Relaxed structures: I4/mcm Mo5Ge3(110) on Fddd TiSi2(001)

3 cells of Mo5Ge3(110) on 5 of TiSi2(001), with [001] along [100]; the film is strained by −1.4% and −3.5% in the plane and +2.0% along its normal. The learned potential PET-MAD placed the film on the substrate, for up to three pairs of terminations. DFT then relaxed up to 6 Å on each side of the interface, with the rest of the substrate held and the rest of the film rigid, and the same atoms of each slab alone.

The interface (36 Ge, 60 Mo, 60 Si and 30 Ti atoms), relaxed in r2SCAN+rVV10:
186
Lattice="-2.399 4.1312 0 -18.9843 -8.2623 0 0 0 40.32" pbc="T T F"
Si -16.603 -6.775 7.414
Si -19.008 -5.621 7.416
Si -14.252 -5.621 7.416
Ti -16.631 -4.132 7.392
Ti -11.874 -4.132 7.392
Si -14.245 -2.644 7.414
Si -9.489 -2.644 7.414
Si -11.894 -1.49 7.416
Si -7.138 -1.49 7.416
Ti -9.517 -0.001 7.392
Ti -4.761 -0.001 7.392
Ti -0.004 -0.001 7.392
Si -7.132 1.488 7.414
Si -2.375 1.488 7.414
Si -4.78 2.642 7.416
Si -18.963 -6.886 9.523
Si -16.65 -5.511 9.521
Ti -19.006 -4.132 9.495
Ti -14.25 -4.132 9.495
Ti -9.493 -4.132 9.495
Si -16.606 -2.755 9.523
Si -11.85 -2.755 9.523
Si -7.093 -2.755 9.523
Si -14.293 -1.38 9.521
Si -9.536 -1.379 9.521
Si -4.78 -1.38 9.521
Ti -7.136 -0.001 9.495
Ti -2.379 -0.001 9.495
Si -4.736 1.376 9.523
Si -2.422 2.752 9.521
Si -17.826 -7.602 11.627
Ti -15.428 -6.197 11.63
Si -17.79 -4.793 11.627
Si -13.033 -4.793 11.627
Si -15.469 -3.47 11.627
Si -10.712 -3.47 11.627
Ti -13.071 -2.066 11.63
Ti -8.314 -2.066 11.63
Si -10.676 -0.661 11.627
Si -5.919 -0.661 11.627
Si -8.355 0.661 11.627
Si -3.598 0.661 11.627
Ti -5.957 2.065 11.63
Ti -1.2 2.065 11.63
Si -3.562 3.47 11.627
Si -15.401 -4.801 13.735
Si -13.074 -3.474 13.716
Si -8.349 -3.458 13.706
Ti -15.429 -2.07 13.719
Ti -10.711 -2.052 13.715
Ti -5.94 -2.083 13.732
Si -13.046 -0.666 13.746
Si -8.288 -0.682 13.712
Ti -3.581 2.072 13.749
Ti -17.794 -6.188 13.78
Si -20.157 -4.787 13.771
Si -17.845 -3.453 13.774
Si -3.551 -0.654 13.788
Si -5.973 0.659 13.798
Si -1.22 0.679 13.769
Si -14.226 -5.518 15.812
Ti -11.855 -4.082 15.848
Si -14.157 -2.693 15.816
Si -9.5 -2.743 15.808
Si -7.173 -1.429 15.843
Ti -9.524 -0.001 15.769
Ti -18.969 -8.221 15.91
Si -19.021 -5.455 15.918
Ti -16.574 -4.115 15.883
Si -11.907 -1.348 15.898
Si -7.113 1.35 15.884
Si -2.386 1.38 15.893
Si -4.84 2.737 15.864
Si -16.532 -6.814 15.961
Ti -4.78 0 16.018
Si -9.765 -1.397 17.833
Ti -14.201 -4.098 17.859
Si -7.248 -2.846 17.944
Si -16.62 -2.689 17.938
Si -18.814 -6.741 18.025
Si -14.223 -1.437 17.969
Ti -7.348 -0.163 17.989
Ti -2.311 -0.063 18.006
Si -2.418 2.668 17.962
Ti -9.761 -4.013 18.072
Si -16.768 -5.358 18.223
Ti -19.027 -4.009 18.182
Si -4.73 -0.519 18.697
Si -11.764 -2.314 18.823
Si -5.747 1.65 18.769
Mo -15.161 -5.797 19.993
Mo -19.923 -5.739 20.037
Mo -12.717 -4.326 20.047
Ge -15.137 -3.008 20.025
Mo -10.37 -0.159 20.043
Mo -3.486 1.415 19.987
Mo -8.1 1.548 19.954
Ge -8.124 -1.5 20.084
Ge -0.899 -0.101 20.127
Mo -17.775 -7.144 20.931
Mo -17.336 -4.189 20.883
Mo -10.193 -2.732 21.002
Mo -13.065 -1.649 21.002
Mo -3.149 -1.168 21.032
Mo -6.04 -0.082 20.965
Ge -15.991 -6.126 22.419
Ge -19.126 -5.126 22.422
Mo -14.582 -3.955 22.43
Mo -15.767 -1.907 22.41
Ge -11.266 -0.568 22.436
Mo -8.675 -0.373 22.445
Ge -4.214 0.899 22.448
Ge -7.318 1.851 22.444
Ge -12 -3.773 22.456
Mo -7.502 -2.457 22.457
Mo -1.589 0.983 22.458
Mo -2.766 3.054 22.482
Mo -17.872 -7.163 23.755
Mo -17.266 -4.086 23.758
Mo -10.141 -2.66 23.789
Mo -13.129 -1.657 23.762
Mo -3.041 -1.232 23.798
Mo -6.048 -0.21 23.791
Ge -15.203 -2.868 24.806
Ge -8.096 -1.436 24.821
Ge -0.963 -0.059 24.832
Mo -19.997 -5.613 24.883
Mo -15.15 -5.599 24.868
Mo -12.862 -4.263 24.875
Mo -10.436 -0.047 24.886
Mo -8.148 1.295 24.887
Mo -3.314 1.337 24.89
Ge -17.581 -5.592 25.965
Ge -10.453 -4.215 25.965
Ge -18.781 -3.526 25.957
Ge -11.653 -2.149 25.957
Ge -4.525 -0.772 25.957
Ge -5.724 1.294 25.965
Mo -18.8 -7.681 27.05
Mo -16.36 -3.503 27.05
Mo -14.072 -2.173 27.05
Mo -9.232 -2.126 27.05
Mo -6.944 -0.796 27.05
Mo -2.105 -0.749 27.05
Ge -14.014 -4.902 27.118
Ge -9.286 0.607 27.118
Ge -2.158 1.984 27.118
Mo -16.075 -6.098 28.099
Mo -19.083 -5.082 28.103
Mo -11.956 -3.705 28.103
Mo -11.347 -0.59 28.099
Mo -4.219 0.787 28.099
Mo -7.227 1.803 28.103
Ge -17.923 -7.172 29.48
Ge -17.231 -4.01 29.479
Mo -14.609 -3.88 29.499
Ge -10.103 -2.633 29.479
Mo -7.481 -2.503 29.499
Mo -15.821 -1.794 29.498
Ge -13.194 -1.663 29.48
Ge -2.976 -1.256 29.479
Mo -8.693 -0.417 29.498
Ge -6.067 -0.287 29.48
Mo -1.565 0.96 29.498
Mo -2.753 3.005 29.499
Mo -16.041 -6.08 30.877
Mo -19.11 -5.102 30.874
Mo -11.982 -3.725 30.874
Mo -11.312 -0.572 30.877
Mo -4.184 0.805 30.877
Mo -7.253 1.783 30.874
Mo -18.766 -7.667 31.854
Mo -16.381 -3.522 31.852
Mo -14.037 -2.158 31.854
Mo -9.254 -2.145 31.852
Mo -6.909 -0.781 31.854
Mo -2.126 -0.768 31.852
Ge -14.009 -4.905 32.037
Ge -9.28 0.603 32.037
Ge -2.153 1.98 32.037
Ge -17.578 -5.595 33.033
Ge -10.45 -4.218 33.033
Ge -18.769 -3.523 33.031
Ge -11.641 -2.146 33.031
Ge -4.513 -0.769 33.031
Ge -5.721 1.29 33.033

The strained slab of I4/mcm Mo5Ge3(110) alone (36 Ge and 60 Mo atoms), relaxed in r2SCAN+rVV10:
96
Lattice="-2.399 4.1312 0 -18.9843 -8.2623 0 0 0 26.88" pbc="T T F"
Ge -15.207 -2.814 6.716
Ge -8.079 -1.437 6.716
Ge -0.951 -0.06 6.716
Mo -20.055 -5.631 7.125
Mo -15.088 -5.507 7.124
Mo -12.928 -4.254 7.125
Mo -10.359 0.001 7.124
Mo -8.199 1.255 7.125
Mo -3.231 1.378 7.124
Mo -17.855 -7.111 8.001
Mo -17.287 -4.026 8.001
Mo -10.159 -2.649 8.001
Mo -13.126 -1.603 8.001
Mo -3.031 -1.272 8.001
Mo -5.998 -0.226 8.001
Ge -16.018 -6.049 9.42
Ge -19.124 -5.086 9.419
Mo -14.615 -3.833 9.363
Ge -11.996 -3.709 9.419
Mo -7.488 -2.456 9.363
Mo -15.798 -1.795 9.362
Ge -11.289 -0.541 9.42
Mo -8.671 -0.418 9.362
Ge -4.162 0.836 9.42
Mo -1.543 0.959 9.362
Ge -7.267 1.799 9.419
Mo -2.759 3.053 9.363
Mo -17.88 -7.127 10.74
Mo -17.263 -4.009 10.741
Mo -10.136 -2.632 10.741
Mo -13.151 -1.619 10.74
Mo -3.008 -1.255 10.741
Mo -6.023 -0.242 10.74
Mo -19.996 -5.596 11.843
Mo -15.147 -5.542 11.845
Mo -12.869 -4.219 11.843
Ge -15.207 -2.814 11.772
Ge -8.079 -1.437 11.772
Ge -0.952 -0.06 11.772
Mo -10.419 -0.034 11.845
Mo -8.14 1.289 11.843
Mo -3.291 1.343 11.845
Ge -17.573 -5.569 12.933
Ge -10.445 -4.192 12.933
Ge -18.773 -3.503 12.926
Ge -11.645 -2.126 12.926
Ge -4.517 -0.749 12.926
Ge -5.716 1.316 12.933
Mo -18.792 -7.659 14.018
Mo -16.352 -3.48 14.018
Mo -14.064 -2.15 14.018
Mo -9.224 -2.103 14.018
Mo -6.936 -0.773 14.018
Mo -2.097 -0.726 14.018
Ge -14.006 -4.879 14.086
Ge -9.278 0.629 14.086
Ge -2.15 2.007 14.086
Mo -16.067 -6.076 15.068
Mo -19.075 -5.06 15.072
Mo -11.948 -3.683 15.072
Mo -11.339 -0.568 15.068
Mo -4.211 0.81 15.068
Mo -7.219 1.826 15.072
Ge -17.915 -7.149 16.449
Ge -17.223 -3.987 16.447
Ge -10.095 -2.61 16.447
Ge -13.187 -1.641 16.449
Ge -2.968 -1.233 16.447
Ge -6.059 -0.264 16.449
Mo -14.601 -3.857 16.468
Mo -7.474 -2.48 16.468
Mo -15.813 -1.771 16.467
Mo -8.685 -0.394 16.467
Mo -1.557 0.983 16.467
Mo -2.745 3.028 16.468
Mo -16.033 -6.057 17.845
Mo -19.102 -5.079 17.843
Mo -11.974 -3.702 17.843
Mo -11.304 -0.549 17.845
Mo -4.176 0.828 17.845
Mo -7.245 1.806 17.843
Mo -18.758 -7.644 18.823
Mo -16.373 -3.5 18.821
Mo -14.029 -2.136 18.823
Mo -9.246 -2.123 18.821
Mo -6.901 -0.759 18.823
Mo -2.118 -0.746 18.821
Ge -14.001 -4.883 19.005
Ge -9.273 0.626 19.005
Ge -2.145 2.003 19.005
Ge -17.57 -5.573 20.001
Ge -10.442 -4.196 20.001
Ge -18.761 -3.5 19.999
Ge -11.633 -2.123 19.999
Ge -4.505 -0.746 19.999
Ge -5.713 1.313 20.001

The interface (36 Ge, 60 Mo, 60 Si and 30 Ti atoms), relaxed in r2SCAN+rVV10:
186
Lattice="-2.399 4.1312 0 -18.9843 -8.2623 0 0 0 40.32" pbc="T T F"
Si -16.603 -6.775 7.235
Si -19.008 -5.621 7.237
Si -14.252 -5.621 7.237
Ti -16.631 -4.132 7.213
Ti -11.874 -4.132 7.213
Si -14.245 -2.644 7.235
Si -9.489 -2.644 7.235
Si -11.894 -1.49 7.237
Si -7.138 -1.49 7.237
Ti -9.517 -0.001 7.213
Ti -4.761 -0.001 7.213
Ti -0.004 -0.001 7.213
Si -7.132 1.488 7.235
Si -2.375 1.488 7.235
Si -4.78 2.642 7.237
Si -18.963 -6.886 9.343
Si -16.65 -5.511 9.342
Ti -19.006 -4.132 9.316
Ti -14.25 -4.132 9.316
Ti -9.493 -4.132 9.316
Si -16.606 -2.755 9.343
Si -11.85 -2.755 9.343
Si -7.093 -2.755 9.343
Si -14.293 -1.38 9.342
Si -9.536 -1.379 9.342
Si -4.78 -1.38 9.342
Ti -7.136 -0.001 9.316
Ti -2.379 -0.001 9.316
Si -4.736 1.376 9.343
Si -2.422 2.752 9.342
Si -17.826 -7.602 11.448
Si -17.79 -4.793 11.448
Si -13.033 -4.793 11.448
Si -15.469 -3.47 11.448
Si -10.712 -3.47 11.448
Si -10.676 -0.661 11.448
Si -5.919 -0.661 11.448
Si -8.355 0.661 11.448
Si -3.598 0.661 11.448
Si -3.562 3.47 11.448
Ti -15.428 -6.197 11.451
Ti -13.071 -2.066 11.451
Ti -8.314 -2.066 11.451
Ti -5.957 2.065 11.451
Ti -1.2 2.065 11.451
Si -8.347 -3.455 13.534
Ti -5.933 -2.076 13.486
Si -8.299 -0.671 13.517
Si -5.96 0.66 13.538
Ti -17.8 -6.21 13.606
Si -20.147 -4.806 13.575
Si -15.417 -4.783 13.603
Si -17.856 -3.478 13.607
Si -13.121 -3.451 13.574
Ti -10.713 -2.056 13.559
Ti -15.471 -2.047 13.601
Si -13.072 -0.656 13.582
Si -3.528 -0.675 13.567
Si -1.217 0.652 13.577
Ti -3.569 2.058 13.592
Si -7.156 -1.427 15.549
Si -9.413 -2.674 15.645
Ti -9.487 0.035 15.605
Si -7.129 1.417 15.576
Si -19.075 -5.593 15.733
Ti -11.853 -4.018 15.7
Si -14.256 -2.716 15.734
Si -11.871 -1.306 15.713
Ti -4.783 -0.037 15.69
Si -4.839 2.671 15.739
Ti -2.41 4.034 15.701
Si -16.57 -6.882 15.785
Si -14.255 -5.434 15.794
Ti -16.641 -4.126 15.78
Si -2.377 1.3 15.756
Ti -7.065 -0.052 17.558
Si -18.66 -7.017 17.728
Si -13.925 -1.276 17.668
Ti -9.431 -3.973 17.845
Si -16.803 -2.667 17.818
Si -7.115 -2.742 17.825
Si -4.871 -1.493 17.814
Si -9.528 -1.247 17.793
Si -2.738 2.613 17.793
Si -11.762 -2.625 17.907
Ti -2.486 -0.139 17.933
Si -16.627 -5.493 17.999
Ti -18.976 -4.264 17.961
Ti -14.289 -3.951 18.011
Si -4.953 1.225 17.985
Ge -15.353 -1.643 19.426
Ge -1.236 1.676 19.377
Ge -8.292 0.014 19.593
Mo -12.843 -1.594 20.044
Mo -3.687 1.604 20.125
Mo -17.729 -6.778 20.182
Mo -15.409 -5.696 20.212
Ge -10.53 -2.924 20.162
Ge -3.613 -1.256 20.197
Ge -17.713 -4.15 20.283
Mo -10.645 -0.106 20.277
Mo -5.88 0.071 20.277
Mo -12.645 -4.042 21.321
Mo -1.506 -0.091 21.287
Mo -19.824 -5.21 21.384
Mo -15.643 -3.09 21.412
Mo -8.523 -1.696 21.484
Mo -8 1.667 21.479
Ge -13.791 -1.92 22.644
Ge -2.727 1.927 22.649
Ge -18.603 -7.311 22.674
Mo -17.139 -5.171 22.722
Ge -14.496 -5.137 22.689
Mo -10.016 -3.867 22.683
Mo -18.369 -3.122 22.712
Mo -11.215 -1.822 22.681
Ge -6.71 -0.412 22.74
Mo -4.098 -0.289 22.697
Ge -9.805 0.382 22.739
Mo -5.306 1.787 22.689
Mo -19.846 -5.321 24.09
Mo -12.678 -3.998 24.078
Mo -15.653 -2.973 24.102
Mo -8.544 -1.601 24.094
Mo -1.448 -0.151 24.061
Mo -7.962 1.572 24.113
Ge -17.753 -4.142 25.1
Ge -10.625 -2.765 25.1
Ge -3.497 -1.388 25.1
Mo -17.696 -6.873 25.166
Mo -15.407 -5.544 25.164
Mo -12.967 -1.365 25.166
Mo -10.678 -0.036 25.164
Mo -5.839 0.012 25.166
Mo -3.551 1.341 25.164
Ge -14.19 -3.454 26.249
Ge -7.062 -2.077 26.249
Ge -2.334 3.431 26.249
Ge -12.99 -5.52 26.257
Ge -8.262 -0.012 26.257
Ge -1.134 1.366 26.257
Mo -18.898 -4.808 27.342
Mo -16.609 -3.478 27.342
Mo -11.77 -3.431 27.342
Mo -9.481 -2.101 27.342
Mo -2.353 -0.724 27.342
Mo -7.041 2.077 27.342
Ge -16.552 -6.207 27.41
Ge -11.823 -0.698 27.41
Ge -4.695 0.679 27.41
Mo -18.618 -7.404 28.396
Mo -14.488 -5.01 28.402
Mo -13.889 -1.896 28.396
Mo -6.762 -0.519 28.396
Mo -9.759 0.498 28.402
Mo -2.632 1.876 28.402
Ge -19.779 -5.284 29.752
Mo -17.142 -5.188 29.809
Ge -12.651 -3.907 29.752
Mo -10.015 -3.811 29.809
Mo -18.363 -3.098 29.807
Ge -15.723 -2.997 29.752
Mo -11.235 -1.721 29.807
Ge -8.595 -1.62 29.752
Mo -4.107 -0.344 29.807
Ge -1.468 -0.243 29.752
Ge -7.922 1.601 29.752
Mo -5.286 1.698 29.809
Mo -18.64 -7.329 31.17
Mo -14.458 -5.085 31.166
Mo -13.911 -1.821 31.17
Mo -6.784 -0.444 31.17
Mo -9.729 0.423 31.166
Mo -2.601 1.8 31.166
Mo -18.95 -4.821 32.105
Mo -16.537 -3.473 32.105
Mo -11.822 -3.444 32.105
Mo -9.409 -2.096 32.105
Mo -2.281 -0.719 32.105
Mo -7.093 2.064 32.105
Ge -16.545 -6.213 32.363
Ge -11.816 -0.705 32.363
Ge -4.689 0.672 32.363
Ge -14.179 -3.454 33.198
Ge -7.051 -2.077 33.198
Ge -2.323 3.431 33.198

The strained slab of I4/mcm Mo5Ge3(110) alone (36 Ge and 60 Mo atoms), relaxed in r2SCAN+rVV10:
96
Lattice="-2.399 4.1312 0 -18.9843 -8.2623 0 0 0 28" pbc="T T F"
Ge -12.999 -5.507 7.041
Ge -8.27 0.001 7.041
Ge -1.142 1.378 7.041
Ge -17.762 -4.131 7.85
Ge -10.634 -2.754 7.85
Ge -3.507 -1.377 7.85
Mo -17.77 -6.871 8.149
Mo -15.355 -5.521 8.149
Mo -13.041 -1.363 8.149
Mo -10.627 -0.013 8.149
Mo -5.914 0.014 8.149
Mo -3.499 1.364 8.149
Mo -19.896 -5.251 9.066
Mo -12.768 -3.874 9.066
Mo -15.63 -3.009 9.067
Mo -8.502 -1.632 9.067
Mo -1.374 -0.255 9.067
Mo -8.039 1.634 9.066
Mo -17.177 -5.147 10.427
Mo -10.049 -3.77 10.427
Mo -18.35 -3.114 10.426
Mo -11.222 -1.737 10.426
Mo -4.094 -0.36 10.426
Mo -5.32 1.738 10.426
Ge -18.591 -7.33 10.494
Ge -14.535 -5.062 10.493
Ge -13.863 -1.822 10.494
Ge -6.735 -0.445 10.494
Ge -9.806 0.447 10.493
Ge -2.679 1.823 10.493
Mo -19.824 -5.31 11.814
Mo -12.697 -3.933 11.814
Mo -15.702 -2.951 11.813
Mo -8.574 -1.574 11.813
Mo -1.447 -0.197 11.813
Mo -7.968 1.575 11.814
Ge -17.765 -4.13 12.845
Ge -10.637 -2.752 12.845
Ge -3.509 -1.375 12.845
Mo -17.708 -6.861 12.911
Mo -15.419 -5.532 12.91
Mo -12.979 -1.352 12.911
Mo -10.69 -0.024 12.91
Mo -5.851 0.025 12.911
Mo -3.562 1.353 12.91
Ge -13.002 -5.507 14.002
Ge -14.202 -3.442 13.995
Ge -7.074 -2.065 13.995
Ge -8.273 0.001 14.002
Ge -1.146 1.378 14.002
Ge -2.345 3.443 13.995
Mo -18.909 -4.796 15.087
Mo -16.621 -3.466 15.087
Mo -11.782 -3.419 15.087
Mo -9.493 -2.089 15.087
Mo -2.365 -0.712 15.087
Mo -7.053 2.09 15.087
Ge -16.564 -6.194 15.155
Ge -11.835 -0.686 15.155
Ge -4.707 0.691 15.155
Mo -18.63 -7.392 16.142
Mo -14.5 -4.997 16.147
Mo -13.901 -1.883 16.142
Mo -6.773 -0.506 16.142
Mo -9.771 0.511 16.147
Mo -2.643 1.888 16.147
Ge -19.791 -5.272 17.498
Ge -12.663 -3.895 17.498
Ge -15.735 -2.984 17.498
Ge -8.607 -1.607 17.498
Ge -1.479 -0.23 17.498
Ge -7.934 1.613 17.498
Mo -17.154 -5.175 17.554
Mo -10.026 -3.798 17.554
Mo -18.375 -3.086 17.552
Mo -11.247 -1.709 17.552
Mo -4.119 -0.332 17.552
Mo -5.298 1.71 17.554
Mo -18.652 -7.317 18.915
Mo -14.47 -5.073 18.912
Mo -13.923 -1.809 18.915
Mo -6.795 -0.431 18.915
Mo -9.741 0.436 18.912
Mo -2.613 1.813 18.912
Mo -18.961 -4.809 19.851
Mo -16.548 -3.46 19.851
Mo -11.834 -3.432 19.851
Mo -9.421 -2.083 19.851
Mo -2.293 -0.706 19.851
Mo -7.105 2.076 19.851
Ge -16.557 -6.201 20.108
Ge -11.828 -0.693 20.108
Ge -4.7 0.684 20.108
Ge -14.191 -3.442 20.944
Ge -7.063 -2.065 20.944
Ge -2.334 3.443 20.944
